Relaxed structures: Fm-3m LiBr(100) on I-42d CuAlS2(110)

8 cells of LiBr(100) on 3 of CuAlS2(110), with [01-1] along [1-10]; the film is strained by +1.8% and −3.0% in the plane and +0.6% along its normal. The learned potential PET-MAD placed the film on the substrate, for up to three pairs of terminations. DFT then relaxed up to 6 Å on each side of the interface, with the rest of the substrate held and the rest of the film rigid, and the same atoms of each slab alone.

The interface (30 Al, 56 Br, 30 Cu, 56 Li and 60 S atoms), relaxed in r2SCAN+rVV10:
232
Lattice="4.3384 6.0726 0 -14.9192 6.0726 0 0 0 50.4" pbc="T T F"
S -7.417 5.329 7.056
S -0.998 5.329 7.056
S -9.498 11.401 7.056
S -3.199 2.352 7.428
S -11.699 8.424 7.428
S -5.279 8.424 7.428
Al -7.75 3.421 7.977
Al -1.33 3.421 7.977
Cu -12.054 6.247 7.966
Cu -5.635 6.247 7.966
Cu 0.784 6.247 7.966
Al -9.831 9.493 7.977
Cu -8.305 5.835 9.076
Cu -1.885 5.835 9.076
Cu -10.386 11.908 9.076
S 0.036 2.184 9.237
S -8.464 8.257 9.237
S -2.045 8.257 9.237
Al -4.29 3.019 9.258
Al 2.129 3.019 9.258
S -10.584 5.283 9.328
S -4.165 5.283 9.328
S 2.254 5.283 9.328
Al -6.371 9.092 9.258
S -3.208 2.269 11.123
Cu -1.04 3.022 11.083
Al -11.686 6.083 11.124
Al -5.267 6.083 11.124
Al 1.153 6.083 11.124
S -11.708 8.342 11.123
S -5.289 8.342 11.123
Cu -9.54 9.095 11.083
Cu -3.121 9.095 11.083
S -7.402 5.323 11.152
S -0.983 5.323 11.152
S -9.483 11.396 11.152
Al 0 0 12.996
S 0.008 2.257 13.021
Cu -4.25 3.036 12.996
Cu 2.169 3.036 12.996
S -10.633 5.333 12.971
S -4.214 5.333 12.971
S 2.205 5.333 12.971
Al -8.5 6.073 12.996
Al -2.081 6.073 12.996
S -8.492 8.33 13.021
S -2.073 8.33 13.021
Cu -6.331 9.109 12.996
S -7.452 5.293 14.837
S -1.033 5.293 14.837
S -9.533 11.366 14.837
S -3.173 2.297 14.886
Al -7.46 3.036 14.862
Al -1.04 3.036 14.862
Cu -11.71 6.073 14.862
Cu -5.29 6.073 14.862
Cu 1.129 6.073 14.862
S -11.673 8.37 14.886
S -5.254 8.37 14.886
Al -9.54 9.109 14.862
Cu 0 0 16.727
S 0.036 2.297 16.703
Al -4.25 3.036 16.727
Al 2.169 3.036 16.727
Cu -8.5 6.073 16.727
Cu -2.081 6.073 16.727
S -8.464 8.37 16.703
S -2.044 8.37 16.703
Al -6.331 9.109 16.727
S -10.661 5.293 16.752
S -4.242 5.293 16.752
S 2.177 5.294 16.752
S -3.202 2.257 18.569
Cu -7.46 3.036 18.593
Cu -1.04 3.036 18.593
S -7.423 5.333 18.618
S -1.004 5.333 18.618
Al -11.71 6.073 18.593
Al -5.29 6.073 18.593
Al 1.129 6.073 18.593
S -11.702 8.33 18.569
S -5.283 8.33 18.569
Cu -9.54 9.109 18.593
S -9.504 11.406 18.618
Cu 2.132 3.048 20.446
S -10.638 5.338 20.432
S -4.178 5.292 20.408
Al -8.515 6.088 20.43
Cu -6.368 9.13 20.419
Al 0 0.004 20.458
S -0.032 2.267 20.515
Cu -4.207 2.985 20.542
S 2.196 5.349 20.46
Al -2.052 6.053 20.476
S -8.507 8.34 20.473
S -2.049 8.316 20.464
S -7.403 5.301 22.219
Al -3.176 9.127 22.242
S -0.954 5.285 22.318
Cu -5.232 6.071 22.257
S -11.67 8.334 22.307
S -5.287 8.363 22.288
Al -9.554 9.102 22.327
S -9.462 11.354 22.26
Al -1.041 3.014 22.416
Cu -11.625 6.043 22.391
S -3.203 2.296 22.53
Cu 1.26 6.044 22.461
Cu -8.78 6.13 23.744
Cu -2.457 6.197 23.659
Cu 4.002 6.156 23.692
Al -6.392 9.217 24.034
Al 2.133 3.086 24.061
Al -4.504 3.303 24.095
S -2.199 8.411 24.131
S 0.049 2.247 24.234
S -8.462 8.332 24.155
S -10.725 5.3 24.335
S -4.435 5.466 24.276
S 2.145 5.246 24.419
Br -11.611 8.21 26.103
Br -5.619 8.504 26.307
Li -2.943 8.924 26.497
Br -4.333 2.997 26.633
Li -5.11 5.875 26.575
Li -8.694 8.401 26.63
Li 3.112 4.757 26.671
Li -10.765 5.179 26.732
Br -7.747 5.467 26.737
Br -9.07 10.972 26.916
Li 0.949 1.471 27.117
Br -2.448 6.312 27.125
Li 0.213 6.552 27.248
Br -1.523 1.082 27.349
Li -1.891 3.715 27.287
Br 0.577 4.09 27.366
Li -7.857 5.549 29.334
Br -10.57 5.196 29.49
Br -8.427 8.213 29.479
Li -8.969 10.89 29.533
Br -5.247 5.981 29.661
Li -2.561 6.372 29.702
Br -3.074 9.023 29.682
Br -13.669 7.446 29.81
Br -11.557 10.465 29.833
Li -1.518 0.999 29.857
Li -4.753 3.335 29.935
Br -2.114 3.717 29.887
Li 0.681 4.071 29.867
Br 0.099 6.787 29.879
Li -11.077 7.885 29.94
Li -5.714 8.607 29.864
Br -1.53 1.032 32.511
Br -4.717 3.309 32.511
Li -2.039 3.689 32.511
Br 0.64 4.069 32.511
Li -10.583 5.207 32.511
Br -7.905 5.587 32.511
Li -5.226 5.966 32.511
Br -2.548 6.346 32.511
Li 0.131 6.725 32.511
Li -13.77 7.484 32.511
Br -11.092 7.864 32.511
Li -8.414 8.243 32.511
Br -5.735 8.623 32.511
Li -3.057 9.002 32.511
Li -11.601 10.521 32.511
Br -8.923 10.9 32.511
Li -1.53 1.032 35.247
Li -4.717 3.309 35.247
Br -2.039 3.689 35.247
Li 0.64 4.069 35.247
Br -10.583 5.207 35.247
Li -7.905 5.587 35.247
Br -5.226 5.966 35.247
Li -2.548 6.346 35.247
Br 0.131 6.725 35.247
Br -13.77 7.484 35.247
Li -11.092 7.864 35.247
Br -8.414 8.243 35.247
Li -5.735 8.623 35.247
Br -3.057 9.002 35.247
Br -11.601 10.521 35.247
Li -8.923 10.9 35.247
Br -1.53 1.032 37.983
Br -4.717 3.309 37.983
Li -2.039 3.689 37.983
Br 0.64 4.069 37.983
Li -10.583 5.207 37.983
Br -7.905 5.587 37.983
Li -5.226 5.966 37.983
Br -2.548 6.346 37.983
Li 0.131 6.725 37.983
Li -13.77 7.484 37.983
Br -11.092 7.864 37.983
Li -8.414 8.243 37.983
Br -5.735 8.623 37.983
Li -3.057 9.002 37.983
Li -11.601 10.521 37.983
Br -8.923 10.9 37.983
Br -2.035 3.687 40.675
Br -10.579 5.205 40.675
Br -5.222 5.964 40.675
Br 0.134 6.723 40.675
Br -13.767 7.482 40.675
Br -8.41 8.242 40.675
Br -3.053 9.001 40.675
Br -11.597 10.519 40.675
Li -1.516 1.038 40.759
Li -4.704 3.315 40.759
Li 0.653 4.074 40.759
Li -7.891 5.593 40.759
Li -2.534 6.352 40.759
Li -11.079 7.87 40.759
Li -5.722 8.629 40.759
Li -8.909 10.906 40.759
Li -2.041 3.693 43.24
Li -10.585 5.212 43.24
Li -5.228 5.971 43.24
Li 0.129 6.73 43.24
Li -13.772 7.489 43.24
Li -8.415 8.248 43.24
Li -3.059 9.007 43.24
Li -11.603 10.525 43.24
Br -1.531 1.033 43.479
Br -4.719 3.311 43.479
Br 0.638 4.07 43.479
Br -7.906 5.588 43.479
Br -2.55 6.347 43.479
Br -11.094 7.865 43.479
Br -5.737 8.624 43.479
Br -8.925 10.901 43.479

The strained slab of Fm-3m LiBr(100) alone (56 Br and 56 Li atoms), relaxed in r2SCAN+rVV10:
112
Lattice="4.3384 6.0726 0 -14.9192 6.0726 0 0 0 30.24" pbc="T T F"
Br -1.51 1.024 6.882
Br -4.703 3.302 6.887
Br 0.653 4.062 6.883
Br -7.896 5.582 6.891
Br -2.537 6.34 6.887
Br -11.082 7.859 6.884
Br -5.725 8.615 6.883
Br -8.905 10.888 6.889
Li -2.029 3.688 7.128
Li -10.578 5.206 7.135
Li -5.223 5.961 7.136
Li 0.135 6.724 7.13
Li -13.769 7.481 7.131
Li -8.408 8.239 7.133
Li -3.051 9.003 7.136
Li -11.595 10.505 7.134
Li -1.516 1.028 9.588
Li -4.704 3.307 9.598
Li 0.652 4.065 9.596
Li -7.893 5.585 9.603
Li -2.538 6.345 9.588
Li -11.083 7.862 9.604
Li -5.724 8.621 9.599
Li -8.912 10.897 9.595
Br -2.024 3.683 9.693
Br -10.57 5.204 9.698
Br -5.212 5.96 9.698
Br 0.145 6.719 9.693
Br -13.761 7.48 9.697
Br -8.402 8.236 9.695
Br -3.044 8.998 9.698
Br -11.589 10.518 9.695
Br -1.518 1.026 12.39
Br -4.706 3.303 12.39
Li -2.027 3.683 12.39
Br 0.651 4.062 12.39
Li -10.572 5.201 12.39
Br -7.893 5.58 12.39
Li -5.215 5.96 12.39
Br -2.536 6.34 12.39
Li 0.142 6.719 12.39
Li -13.759 7.478 12.39
Br -11.081 7.858 12.39
Li -8.402 8.237 12.39
Br -5.724 8.617 12.39
Li -3.046 8.996 12.39
Li -11.59 10.514 12.39
Br -8.912 10.894 12.39
Li -1.518 1.026 15.127
Li -4.706 3.303 15.127
Br -2.027 3.683 15.127
Li 0.651 4.062 15.127
Br -10.572 5.201 15.127
Li -7.893 5.58 15.127
Br -5.215 5.96 15.127
Li -2.536 6.34 15.127
Br 0.142 6.719 15.127
Br -13.759 7.478 15.127
Li -11.081 7.858 15.127
Br -8.402 8.237 15.127
Li -5.724 8.617 15.127
Br -3.046 8.996 15.127
Br -11.59 10.514 15.127
Li -8.912 10.894 15.127
Br -1.518 1.026 17.863
Br -4.706 3.303 17.863
Li -2.027 3.683 17.863
Br 0.651 4.062 17.863
Li -10.572 5.201 17.863
Br -7.893 5.58 17.863
Li -5.215 5.96 17.863
Br -2.536 6.34 17.863
Li 0.142 6.719 17.863
Li -13.759 7.478 17.863
Br -11.081 7.858 17.863
Li -8.402 8.237 17.863
Br -5.724 8.617 17.863
Li -3.046 8.996 17.863
Li -11.59 10.514 17.863
Br -8.912 10.894 17.863
Li -1.505 1.032 20.638
Li -4.692 3.309 20.638
Br -2.023 3.681 20.555
Li 0.665 4.068 20.638
Br -10.568 5.199 20.555
Li -7.88 5.586 20.638
Br -5.211 5.958 20.555
Li -2.523 6.346 20.638
Br 0.146 6.717 20.555
Br -13.755 7.476 20.555
Li -11.067 7.864 20.638
Br -8.399 8.236 20.555
Li -5.71 8.623 20.638
Br -3.042 8.995 20.555
Br -11.586 10.513 20.555
Li -8.898 10.9 20.638
Li -2.029 3.687 23.12
Li -10.573 5.205 23.12
Li -5.217 5.964 23.12
Li 0.14 6.723 23.12
Li -13.761 7.483 23.12
Li -8.404 8.242 23.12
Li -3.047 9.001 23.12
Li -11.592 10.519 23.12
Br -1.52 1.027 23.358
Br -4.707 3.304 23.358
Br 0.649 4.064 23.358
Br -7.895 5.582 23.358
Br -2.538 6.341 23.358
Br -11.082 7.859 23.358
Br -5.726 8.618 23.358
Br -8.913 10.895 23.358
